Relaxed surfaces of BaIrGe3 (I4mm)

Miller indices refer to the conventional cell with roughly a = 4.6 Å, c = 10.2 Å. A slab's termination, or an adsorbate's site, needn't be the most stable one. Unless it was free, the lattice is the bulk crystal's, which may come from another functional.

A (100) slab (6 Ba, 18 Ge and 6 Ir atoms), relaxed in r2SCAN:
30
Lattice="4.5644 0 0 0 10.2325 0 0 0 27.211" pbc="T T F"
Ba 0 0 7.77
Ge 2.282 2.698 7.846
Ge 2.282 7.578 7.937
Ge 0 6.067 8.043
Ir 0 3.633 8.102
Ge 2.282 0.924 10.111
Ir 2.282 8.696 10.141
Ge 0 2.484 10.238
Ge 0 7.643 10.19
Ba 2.282 5.082 10.27
Ge 2.282 7.621 12.421
Ge 2.282 2.511 12.518
Ir 0 3.525 12.511
Ge 0 5.99 12.497
Ba 0 10.217 12.453
Ge 2.282 0.873 14.714
Ge 0 7.628 14.693
Ir 2.282 8.641 14.7
Ge 0 2.504 14.79
Ba 2.282 5.101 14.758
Ba 0 10.198 16.941
Ge 2.282 2.527 17.021
Ge 2.282 7.601 16.973
Ir 0 3.579 17.07
Ge 0 6.04 17.1
Ir 2.282 8.749 19.109
Ge 2.282 0.951 19.168
Ge 0 2.462 19.274
Ba 2.282 5.116 19.441
Ge 0 7.814 19.365

A (101) slab (8 Ba, 24 Ge and 8 Ir atoms), relaxed in r2SCAN with the first 18 atoms held:
40
Lattice="6.0492 0 0 -2.6051 8.4542 0 0 0 32.4739" pbc="T T F"
Ge 1.281 1.942 13.099
Ge 3.003 6.169 13.099
Ir 3.016 3.7 13.52
Ir -1.311 7.927 13.52
Ge 5.093 2.854 14.52
Ge 0.766 7.081 14.52
Ge 5.609 0.18 15.183
Ge 1.281 4.407 15.183
Ba 2.608 1.402 16.237
Ba -1.72 5.629 16.237
Ge -0.441 2.644 17.268
Ge 1.281 6.871 17.268
Ir 5.621 0.174 17.688
Ir 1.294 4.401 17.688
Ge 3.371 3.555 18.689
Ge -0.956 7.782 18.689
Ge 3.887 0.881 19.352
Ge -0.441 5.108 19.352
Ba -2.548 8.357 7.998
Ge -0.45 5.129 8.833
Ge 3.132 1.23 8.956
Ir 4.801 2.984 9.451
Ir 0.471 7.226 9.457
Ge 0.891 2.243 10.243
Ge 2.444 6.27 10.413
Ge 3.001 3.747 10.982
Ge -1.317 7.907 11.014
Ba 4.35 0.726 12.09
Ba -0.031 4.904 12.144
Ba 0.894 2.115 20.341
Ba 2.614 6.311 20.365
Ge -0.45 7.58 21.394
Ge 3.939 3.321 21.523
Ir 3.925 0.852 21.863
Ir -0.407 5.109 21.883
Ge 0.027 0.057 22.753
Ge 1.688 4.17 22.765
Ge 2.186 1.592 23.477
Ge 3.918 5.766 23.528
Ba 0.892 7.037 24.455

A (112) slab (6 Ba, 18 Ge and 6 Ir atoms), relaxed in r2SCAN with the first 10 atoms held:
30
Lattice="6.0492 0 0 0 6.455 0 0 0 30.759" pbc="T T F"
Ir 5.621 0 13.359
Ge 3.887 1.614 14.173
Ba 0.886 3.228 14.188
Ge 3.887 4.841 14.173
Ge 1.649 0 14.67
Ir 3.899 3.228 16.089
Ba 5.213 0 16.918
Ge 2.165 1.614 16.903
Ge 2.165 4.841 16.903
Ge 5.976 3.228 17.4
Ir 2.908 0 8.32
Ba 4.22 3.228 8.496
Ge 1.191 1.577 8.811
Ge 1.191 4.878 8.811
Ge 5.134 0 9.15
Ir 1.27 3.228 10.616
Ge 5.562 1.625 11.427
Ge 5.562 4.83 11.427
Ba 2.595 0 11.495
Ge 3.385 3.228 11.845
Ir 2.161 0 18.859
Ba 3.514 3.228 19.515
Ge 0.459 1.612 19.677
Ge 0.459 4.843 19.677
Ge 4.192 0 20.217
Ir 0.528 3.228 21.569
Ge 4.77 1.702 22.299
Ge 4.77 4.754 22.299
Ba 1.788 0 22.614
Ge 2.679 3.228 22.671

A (103) slab (6 Ba, 18 Ge and 6 Ir atoms), relaxed in r2SCAN with the first 10 atoms held:
30
Lattice="4.5644 0 0 -2.2822 8.547 0 0 0 30.8273" pbc="T T F"
Ge 0 2.751 13.364
Ge 2.282 8.495 13.427
Ba 0 6.127 14.07
Ir 2.282 3.369 14.192
Ge 2.282 0.923 14.731
Ge 2.282 7.641 16.097
Ge 2.282 4.839 16.159
Ba 0 2.471 16.802
Ir 0 8.26 16.924
Ge 0 5.813 17.463
Ge 2.282 1.584 8.041
Ge 0 7.6 8.086
Ba 2.282 4.923 8.422
Ir 0 2.128 8.836
Ge 2.282 8.236 9.322
Ge 0 6.44 10.614
Ge 0 3.658 10.675
Ba 2.282 1.227 11.371
Ir 2.282 6.995 11.483
Ge 2.282 4.552 11.968
Ge 2.282 1.179 18.893
Ge 2.282 3.991 18.878
Ba 2.282 7.374 19.478
Ir 0 4.631 19.709
Ge 0 2.18 20.126
Ge 2.282 0.299 21.565
Ge 0 6.191 21.603
Ir 0 0.892 22.188
Ba 2.282 3.682 22.395
Ge 2.282 7.152 23.003
